Relaxed surfaces of CuAsO4 (C2/c)

Miller indices refer to the conventional cell with roughly a = 7.7 Å, b = 5.9 Å, c = 7.2 Å, beta = 96.9°. A slab's termination, or an adsorbate's site, needn't be the most stable one. Unless it was free, the lattice is the bulk crystal's, which may come from another functional.

A (11-1) slab (6 As, 6 Cu and 24 O atoms), relaxed in PBEsol:
36
Lattice="4.8978 0 0 0.5005 8.1728 0 0 0 24.9881" pbc="T T F"
O 0.351 2.99 6.824
O 1.214 0.071 7.002
O 3.492 1.102 7.054
As 0.227 1.376 7.507
Cu 3.171 8.077 8.11
O 5.131 5.498 8.174
Cu 0.816 3.76 8.416
O 0.938 2.03 8.958
O 4.747 8.029 9.042
As 0.75 6.57 9.414
O 2.387 7.046 9.393
O 1.711 4.398 9.854
O 5.194 6.28 11.065
O 4.44 3.404 11.173
As 1.212 3.734 11.367
O 2.12 2.274 11.523
O 0.539 0.126 12.416
Cu 3.638 2.45 12.494
Cu 1.439 6.536 12.494
O 1.839 4.773 12.572
O 0.258 2.625 13.465
As 1.166 1.165 13.621
O 2.836 1.495 13.815
O 2.583 6.792 13.923
O 0.667 0.502 15.135
O 0.492 6.026 15.595
As 2.129 6.502 15.574
O 3.03 5.043 15.946
O 1.44 2.869 16.03
Cu 1.562 1.139 16.572
O 2.646 7.574 16.814
Cu 4.606 4.995 16.878
As 2.151 3.524 17.481
O 3.784 3.798 17.934
O 1.164 4.828 17.986
O 2.027 1.91 18.164

A (110) slab (12 As, 12 Cu and 48 O atoms), relaxed in PBEsol:
72
Lattice="7.0571 0 0 0.956 9.7489 0 0 0 28.352" pbc="T T F"
O 3.15 3.613 8.094
O 5.494 9.257 8.075
O 0.505 2.569 8.292
O 5.139 5.124 8.335
Cu 3.308 5.459 8.31
O 3.48 7.321 8.351
O 1.498 5.21 8.714
O 0.764 7.683 8.698
O 1.218 0.167 8.894
As 1.72 3.456 9.058
Cu 6.795 1.221 9.311
As 2.331 8.247 9.271
Cu 7.276 6.21 9.562
As 5.757 8.781 9.624
O 5.351 2.327 9.661
As 5.328 4.036 9.672
O 5.94 7.165 10.273
O 6.792 4.613 10.359
O 6.984 9.743 10.405
O 4.218 9.049 10.474
O 1.905 2.802 10.614
O 3.948 4.433 10.632
O 2.241 7.598 10.873
Cu 3.298 3.155 11.755
Cu 3.731 7.947 11.847
O 4.737 3.448 12.816
O 2.646 1.903 12.905
O 5.157 8.381 12.904
O 3.177 6.758 13.115
O 6.961 1.577 13.243
O 7.449 6.459 13.269
O 1.172 4.037 13.573
O 1.676 8.922 13.628
As 1.301 2.353 13.89
As 1.758 7.244 13.954
Cu 6.34 0.141 14.176
Cu 6.818 5.016 14.176
As 4.821 2.787 14.398
As 5.278 7.678 14.462
O 4.903 1.109 14.724
O 5.407 5.994 14.779
O 6.188 3.572 15.083
O 6.675 8.455 15.109
O 3.402 3.273 15.237
O 1.422 1.65 15.448
O 3.933 8.129 15.447
O 1.842 6.583 15.536
Cu 2.848 2.084 16.505
Cu 3.281 6.876 16.597
O 4.338 2.433 17.479
O 2.631 5.599 17.72
O 4.674 7.23 17.738
O 6.652 0.288 17.947
O 2.361 0.982 17.878
O 6.844 5.419 17.993
O 0.639 2.866 18.079
As 0.822 1.251 18.728
As 1.251 5.996 18.68
O 1.228 7.704 18.691
Cu 6.36 3.822 18.79
Cu 6.841 8.81 19.041
As 4.248 1.785 19.081
As 4.859 6.575 19.294
O 4.405 0.116 19.458
O 5.081 4.822 19.638
O 5.815 2.349 19.654
O 3.099 2.71 20.001
Cu 3.271 4.572 20.042
O 1.44 4.907 20.017
O 6.074 7.462 20.06
O 1.085 0.775 20.277
O 3.429 6.419 20.258

A (101) slab (10 As, 10 Cu and 40 O atoms), relaxed in PBEsol with the first 20 atoms held:
60
Lattice="6.0273 0 0 0 11.087 0 0 0 26.3332" pbc="T T F"
O 1.663 1.978 11.588
O 1.35 7.522 11.588
O 5.584 5.405 11.947
O 3.457 10.949 11.947
O 2.57 4.353 12.05
O 0.443 9.896 12.05
O 4.364 2.236 12.41
O 4.677 7.779 12.41
Cu 4.52 0.611 13.218
As 3.366 3.382 13.218
Cu 4.52 6.154 13.218
As 5.675 8.926 13.218
O 4.364 4.529 14.026
O 4.677 10.072 14.026
O 2.57 2.412 14.386
O 0.443 7.956 14.386
O 5.584 1.359 14.489
O 3.457 6.903 14.489
O 1.663 4.786 14.849
O 1.35 10.33 14.849
O 4.347 10.731 6.757
O 3.221 9.973 6.925
O 5.465 4.769 7.187
O 4.75 2.184 7.455
O 4.334 7.566 7.472
Cu 4.35 0.612 8.31
As 5.408 3.48 8.35
Cu 4.804 6.034 8.416
As 3.671 8.846 8.383
O 0.714 2.826 9.225
O 4.551 10.049 9.207
O 2.308 8.31 9.254
O 4.53 4.53 9.426
O 3.721 1.631 9.721
O 5.268 7.196 9.781
O 1.309 5.266 9.935
O 1.724 10.779 9.929
Cu 1.526 3.609 10.708
Cu 1.495 9.141 10.722
As 2.67 0.833 10.795
As 0.34 6.38 10.813
As 0.356 0.379 15.614
Cu 1.616 8.707 15.62
Cu 1.492 3.159 15.682
As 2.682 5.915 15.659
O 1.229 1.528 16.519
O 1.785 7.118 16.489
O 3.66 5.18 16.836
O 5.434 10.675 16.842
O 2.658 9.621 16.878
O 0.598 4.026 17.014
O 4.98 8.094 17.628
As 4.195 9.574 17.557
O 4.298 2.372 17.763
Cu 4.704 6.313 17.934
As 5.573 3.445 18.234
Cu 4.882 1.006 18.93
O 5.165 4.898 19.011
O 4.088 10.449 19.012
O 0.095 2.28 19.387

A (111) slab (6 As, 6 Cu and 24 O atoms), relaxed in PBEsol:
36
Lattice="4.8978 0 0 -1.8779 8.7756 0 0 0 25.9921" pbc="T T F"
O -0.029 1.886 6.863
As 0.501 1.403 8.338
O -1.583 8.442 8.371
O 1.504 3.873 8.667
O 2.166 1.392 8.837
Cu 3.001 2.958 9.182
Cu -0.478 7.438 9.302
O 3.816 4.562 9.509
O -0.397 2.055 9.686
O 0.879 6.332 9.735
As 0.581 4.639 9.894
O -0.967 8.01 10.948
O 1.245 3.994 11.342
O -0.538 5.62 12.251
As -0.25 7.306 12.34
O 2.659 1.08 12.405
O 1.424 7.372 12.693
Cu 4.139 0.185 12.996
Cu 0.751 4.573 12.996
O 0.077 1.774 13.299
O -1.158 8.066 13.587
As 1.751 1.84 13.652
O 2.039 3.526 13.742
O 0.256 5.152 14.65
O 2.469 1.136 15.044
As 0.92 4.507 16.098
O 0.623 2.814 16.257
O 1.898 7.091 16.306
O 2.583 4.584 16.483
Cu 1.979 1.708 16.69
Cu 3.398 6.188 16.81
O -0.664 7.754 17.155
O -0.003 5.273 17.325
O 3.084 0.704 17.621
As 1.001 7.743 17.654
O 1.53 7.26 19.129

A (011) slab (10 As, 10 Cu and 40 O atoms), relaxed in PBEsol:
60
Lattice="7.7218 0 0 -0.8737 9.2395 0 0 0 24.3303" pbc="T T F"
O 5.655 3.891 6.673
O 2.262 7.162 6.657
O 3.184 0.913 7.079
O 0.684 4.871 7.06
O -0.034 2.331 7.332
Cu 1.586 1.675 7.522
Cu 0.675 6.65 7.453
As 7.033 3.935 7.574
As 2.454 8.553 7.69
O 6.695 6.463 8.018
O 4.031 8.224 8.295
O 0.821 8.28 8.262
O 1.783 2.211 9.255
O 6.743 4.061 9.303
O 4.749 2.428 9.659
As 6.517 6.818 9.687
Cu 4.991 4.217 9.831
O 3.484 0.153 9.927
O 6.135 8.487 9.864
Cu 4.372 8.901 9.935
As 3.206 1.86 10.139
O 5.119 5.989 10.188
O 3.213 4.343 10.289
O 0.289 6.486 10.45
O 5.504 0.167 11.661
O 2.821 2.071 11.798
As 2.831 4.873 11.899
O 2.397 6.54 11.899
O 0.765 0.58 11.986
Cu 1.057 2.359 12.165
Cu 0.62 6.978 12.165
O 1.348 4.137 12.344
O 6.565 7.417 12.431
As 6.13 9.084 12.431
O 7.014 2.646 12.532
O 4.332 4.551 12.669
O 0.951 7.471 13.881
O 6.622 0.374 14.041
O 3.843 7.968 14.142
As 6.63 2.858 14.191
O 6.351 4.564 14.403
Cu 4.589 5.055 14.396
Cu 4.844 0.5 14.499
O 2.826 5.469 14.466
As 2.444 7.139 14.643
O 5.087 2.289 14.672
O 3.092 0.657 15.027
O 0.331 2.506 15.075
O 4.931 5.732 16.036
O 0.419 5.677 16.069
O 2.266 7.494 16.312
As 6.507 5.404 16.641
As 2.802 0.782 16.756
Cu 0.527 3.042 16.808
Cu 0.565 7.306 16.878
O 2.147 2.387 16.998
O 6.651 3.805 17.252
O 0.556 9.086 17.271
O 4.18 0.827 17.657
O 6.7 6.795 17.674

A (10-1) slab (8 As, 8 Cu and 32 O atoms), relaxed in PBEsol with the first 20 atoms held:
48
Lattice="6.0273 0 0 0 9.7947 0 0 0 25.5124" pbc="T T F"
O 2.57 2.548 10.515
O 0.443 7.445 10.515
Cu 1.507 1.35 11.376
As 3.366 3.798 11.376
Cu 1.507 6.247 11.376
As 5.675 8.696 11.376
O 0.443 0.152 12.237
O 2.57 5.049 12.237
O 4.364 3.097 12.591
O 4.677 7.995 12.591
O 1.663 2.302 12.922
O 1.35 7.199 12.922
O 3.457 0.35 13.276
O 5.584 5.247 13.276
As 2.661 1.6 14.136
Cu 4.52 4.049 14.136
As 0.352 6.498 14.136
Cu 4.52 8.946 14.136
O 3.457 2.851 14.997
O 5.584 7.749 14.997
O 5.841 2.515 7.795
O 3.2 7.413 7.795
O 4.856 0.074 7.918
O 4.185 4.971 7.918
As 5.77 1.157 8.912
As 3.271 6.054 8.912
Cu 4.983 3.66 8.952
Cu 4.058 8.557 8.952
O 1.187 0.533 9.677
O 1.826 5.43 9.677
O 5.311 2.334 10.129
O 3.73 7.232 10.129
O 4.38 4.698 10.301
O 4.661 9.595 10.301
O 1.648 0.701 15.211
O 1.366 5.598 15.211
O 0.716 3.064 15.383
O 2.297 7.962 15.383
O 4.84 4.866 15.836
O 4.201 9.764 15.836
Cu 1.044 1.739 16.56
As 0.257 4.242 16.6
Cu 1.969 6.636 16.56
As 2.757 9.14 16.6
O 1.843 0.428 17.595
O 1.171 5.325 17.595
O 0.186 2.884 17.717
O 2.828 7.781 17.717

A (223) slab (14 As, 14 Cu and 56 O atoms), relaxed in PBEsol with the first 35 atoms held:
84
Lattice="4.8978 0 0 -0.0471 20.7638 0 0 0 26.6958" pbc="T T F"
O 1.282 15.72 11.223
O 2.563 9.258 11.301
O 1.901 11.742 11.548
As 1.598 17.384 11.532
O 1.23 2.155 11.614
Cu 2.581 14.555 11.745
O 3.98 6.191 11.877
O 3.262 17.367 11.943
As 3.565 11.726 11.959
O 2.599 19.852 12.19
O 3.881 13.39 12.268
Cu 4.091 18.869 12.547
O 4.349 3.584 12.825
O 0.686 17.886 12.903
As 4.665 5.248 13.135
O 4.25 10.783 13.216
O 0.023 20.37 13.15
Cu 0.751 2.419 13.348
O 1.431 5.232 13.546
O 2.102 14.819 13.48
As 1.687 20.354 13.561
O 0.769 7.716 13.793
O 2.05 1.254 13.871
Cu 2.261 6.733 14.149
O 2.471 12.212 14.428
O 3.753 5.75 14.506
As 2.787 13.876 14.737
O 3.09 8.235 14.752
O 2.372 19.411 14.819
Cu 3.771 11.047 14.95
O 0.272 2.683 15.082
O 4.451 13.86 15.148
As 4.754 8.218 15.164
O 3.789 16.344 15.395
O 0.172 9.882 15.473
O 4.706 0.249 6.824
O 2.527 12.782 7.786
O 0.174 18.678 7.88
O 1.66 15.604 8.131
As 0.328 20.387 8.244
Cu 0.993 17.233 8.553
O 3.118 10.129 8.692
O 0.039 13.517 8.735
As 1.669 13.971 8.689
O 2.005 20.469 8.651
Cu 3.835 11.962 8.884
O 1.395 2.21 8.965
Cu 2.881 1.171 9.317
O 3.278 7.302 9.36
O 4.37 0.134 9.641
O 3.703 2.683 9.929
As 3.5 8.926 9.853
Cu 4.31 5.947 10.093
O 2.734 13.932 10.052
O 1.12 18.204 10.119
O 0.642 4.602 10.156
As 0.47 2.881 10.25
O 0.263 8.791 10.298
O 4.538 11.305 10.555
Cu 1.099 10.245 10.946
Cu 0.382 15.369 15.753
O 1.879 14.387 16.104
O 0.446 7.205 16.402
O 1.213 16.856 16.357
As 1.028 2.028 16.475
O 0.825 0.315 16.55
Cu 2.024 19.78 16.557
O 3.4 11.351 16.719
O 2.697 2.235 16.766
As 2.88 16.786 16.819
O 2.046 4.769 17.159
O 3.072 18.494 17.158
O 3.33 8.614 17.372
Cu 3.517 3.725 17.462
O 0.112 2.693 17.759
Cu -0.018 7.951 18.036
As 3.472 10.233 18.043
O 4.357 5.17 18.178
O 3.44 16.091 18.204
As 1.156 5.238 18.59
O 1.252 6.954 18.889
O 0.025 9.639 18.87
O 2.384 10.796 19.142
O 1.717 4.417 19.906

A (223) slab (14 As, 14 Cu and 56 O atoms), relaxed in PBEsol with the first 35 atoms held:
84
Lattice="4.8978 0 0 -0.0471 20.7638 0 0 0 26.6958" pbc="T T F"
O 1.282 15.72 11.223
O 2.563 9.258 11.301
O 1.901 11.742 11.548
As 1.598 17.384 11.532
O 1.23 2.155 11.614
Cu 2.581 14.555 11.745
O 3.98 6.191 11.877
O 3.262 17.367 11.943
As 3.565 11.726 11.959
O 2.599 19.852 12.19
O 3.881 13.39 12.268
Cu 4.091 18.869 12.547
O 4.349 3.584 12.825
O 0.686 17.886 12.903
As 4.665 5.248 13.135
O 4.25 10.783 13.216
O 0.023 20.37 13.15
Cu 0.751 2.419 13.348
O 1.431 5.232 13.546
O 2.102 14.819 13.48
As 1.687 20.354 13.561
O 0.769 7.716 13.793
O 2.05 1.254 13.871
Cu 2.261 6.733 14.149
O 2.471 12.212 14.428
O 3.753 5.75 14.506
As 2.787 13.876 14.737
O 3.09 8.235 14.752
O 2.372 19.411 14.819
Cu 3.771 11.047 14.95
O 0.272 2.683 15.082
O 4.451 13.86 15.148
As 4.754 8.218 15.164
O 3.789 16.344 15.395
O 0.172 9.882 15.473
O 4.705 0.298 6.829
O 2.521 12.782 7.789
O 0.174 18.685 7.868
O 1.652 15.603 8.128
As 0.322 20.392 8.231
Cu 0.99 17.238 8.546
O 2.002 20.473 8.636
O 3.118 10.13 8.692
O 0.033 13.519 8.733
As 1.665 13.974 8.69
Cu 3.83 11.966 8.888
O 1.393 2.212 8.965
Cu 2.878 1.171 9.311
O 3.276 7.302 9.355
O 4.364 0.129 9.633
O 3.7 2.678 9.937
As 3.499 8.926 9.852
Cu 4.31 5.95 10.09
O 2.73 13.929 10.054
O 1.115 18.202 10.123
As 0.467 2.88 10.25
O 0.638 4.602 10.158
O 0.26 8.789 10.301
O 4.538 11.306 10.555
Cu 1.098 10.245 10.946
Cu 0.382 15.368 15.755
O 1.879 14.387 16.105
O 0.429 7.202 16.406
O 1.212 16.853 16.367
O 0.809 0.301 16.538
As 1.017 2.014 16.472
Cu 2.016 19.774 16.555
O 3.426 11.369 16.718
O 2.686 2.21 16.771
As 2.881 16.787 16.82
O 2.032 4.746 17.155
O 3.072 18.494 17.158
O 3.317 8.643 17.411
Cu 3.504 3.701 17.46
O 0.099 2.67 17.76
Cu 4.871 7.951 18.039
As 3.514 10.27 18.059
O 4.341 5.148 18.171
O 3.444 16.079 18.199
As 1.139 5.218 18.582
O 0.077 9.642 18.84
O 1.23 6.931 18.888
O 2.482 10.903 19.17
O 1.699 4.396 19.9

A (133) slab (14 As, 14 Cu and 56 O atoms), relaxed in PBEsol with the first 33 atoms held:
84
Lattice="9.2807 0 0 -0.8668 11.9369 0 0 0 24.3509" pbc="T T F"
As 0.608 9.783 10.12
O 2.609 6.04 10.191
Cu 2.976 7.825 10.229
Cu 7.616 7.825 10.229
As 5.343 5.866 10.339
O 3.343 9.609 10.268
O 7.046 6.105 10.42
O 4.746 7.469 10.447
O 0.318 3.514 10.533
O 4.906 4.59 11.397
O 0.479 0.635 11.483
O 7.459 1.999 11.51
As -0.119 2.238 11.591
Cu 2.249 0.279 11.7
Cu 6.889 0.279 11.7
O 2.616 2.063 11.739
O 1.015 10.432 11.662
As 3.749 10.257 11.81
O 5.452 10.496 11.891
O 3.152 11.861 11.918
O 8.005 7.906 12.004
O 3.313 8.981 12.868
O 8.166 5.026 12.954
O 5.865 6.391 12.981
O 0.288 2.886 13.133
As 7.568 6.629 13.062
Cu 0.655 4.671 13.171
Cu 5.295 4.671 13.171
O 1.022 6.455 13.21
As 3.022 2.712 13.281
O 4.725 2.951 13.362
O 2.425 4.315 13.389
O 7.278 0.36 13.475
O 8.485 9.435 6.587
O 1.82 0.49 6.83
O 5.436 9.312 6.957
Cu -0.494 11.274 7.047
O 3.313 11.024 7.329
O 6.096 0.996 7.435
O 2.587 6.647 7.433
Cu 5.182 11.113 7.377
As 7.063 9.208 7.495
O 7.03 11.003 7.778
As 3.05 0.172 7.962
O 2.593 3.843 8.484
O 0.459 5.229 8.453
O 7.113 7.807 8.468
O 8.423 1.927 8.596
As 2.174 5.536 8.56
Cu -0.152 3.592 8.783
O 3.61 1.435 8.936
As 6.775 1.544 8.905
Cu 4.256 3.318 8.893
O 4.826 5.111 8.85
O 0.986 11.048 8.963
O 5.991 2.975 9.341
O 6.533 0.181 9.929
O 1.205 8.202 9.93
O 8.206 9.569 9.94
O 6.709 9.487 14.344
O 2.579 1.541 14.428
As 5.973 11.018 14.527
O 8.137 7.332 14.602
Cu 3.719 9.004 14.613
O 4.29 10.731 14.591
Cu 8.466 9.234 14.73
O 5.883 4.597 14.887
As 0.79 6.958 14.868
O -0.383 11 14.893
O 0.931 8.668 14.988
O 3.272 7.357 15.255
O 5.683 1.501 15.5
As 5.525 3.206 15.83
O 0.873 5.828 16.017
O 6.47 11.513 16.097
Cu 3.015 1.687 16.218
O 3.729 8.12 16.224
Cu 7.306 1.36 16.334
O 3.908 3.287 16.382
As -0.311 11.624 16.546
O 2.215 0.194 16.719
O 9.078 1.246 16.739
O 6.925 3.111 16.852
O -0.522 10.427 17.656

A (133) slab (14 As, 14 Cu and 56 O atoms), relaxed in PBEsol:
84
Lattice="9.2807 0 0 -0.8668 11.9369 0 0 0 25.8305" pbc="T T F"
O 6.268 5.504 7.081
O -0.261 11.738 7.075
O 6.486 2.76 8.055
As 5.893 4.393 8.219
O 2.559 1.079 8.313
O 4.191 4.091 8.278
O 8.958 3.798 8.532
As 1.078 0.22 8.591
O 4.804 9.71 8.594
Cu 8.047 2.241 8.683
Cu 3.456 2.533 8.724
O 9.194 1.165 9.473
O 0.377 10.799 9.635
O 5.102 6.946 9.738
O 2.848 8.191 9.69
O 6.492 4.803 9.81
As 4.549 8.592 9.766
Cu 6.863 6.582 9.918
As -0.056 4.611 10.042
O 1.648 4.882 9.984
O 7.224 8.366 10.001
O 8.651 6.218 10.062
Cu 2.263 6.583 10.108
O 4.206 2.295 10.35
O 2.083 0.747 11.23
O 8.719 3.422 11.168
O 3.505 11.35 11.16
O 6.524 0.831 11.38
As 3.764 0.995 11.386
O 4.878 9.187 11.377
Cu 0.67 10.943 11.418
Cu 5.273 10.962 11.392
As 7.653 9.002 11.537
O 0.076 9.232 11.631
O 7.04 10.603 11.63
O 2.629 6.682 11.878
O 7.225 7.75 12.627
O 2.796 3.792 12.722
O 0.511 5.147 12.719
As 6.94 1.482 12.909
O 4.218 1.637 12.918
Cu -0.071 3.433 12.915
Cu 4.569 3.433 12.915
O 4.92 5.229 12.912
As 2.199 5.385 12.921
O 8.628 1.719 13.112
O 6.343 3.074 13.109
O 1.047 11.053 13.204
O 6.51 0.185 13.953
O 1.232 8.2 14.2
O 8.196 9.571 14.199
As 0.619 9.801 14.294
As 5.375 5.872 14.445
Cu 2.999 7.841 14.439
Cu 7.602 7.86 14.413
O 2.614 6.035 14.45
O 3.394 9.616 14.453
O 7.056 6.12 14.6
O 0.42 3.445 14.663
O 4.767 7.454 14.67
O 4.933 4.572 15.48
Cu 6.876 0.283 15.722
O 0.488 0.648 15.768
O 7.491 1.984 15.847
As -0.086 2.255 15.788
O 1.048 10.437 15.83
Cu 2.276 0.284 15.912
O 2.647 2.064 16.02
As 3.723 10.212 16.064
O 5.424 10.612 16.141
O 3.17 11.858 16.092
O 7.895 8.005 16.196
O -0.056 5.701 16.358
Cu 5.683 4.334 17.106
Cu 1.091 4.625 17.147
As 8.06 6.646 17.239
O 3.468 9.093 17.236
O 0.181 3.068 17.298
O 6.579 5.788 17.517
As 3.246 2.474 17.612
O 4.948 2.775 17.552
O 2.653 4.107 17.775
O 2.871 1.363 18.749
O 8.533 7.065 18.756
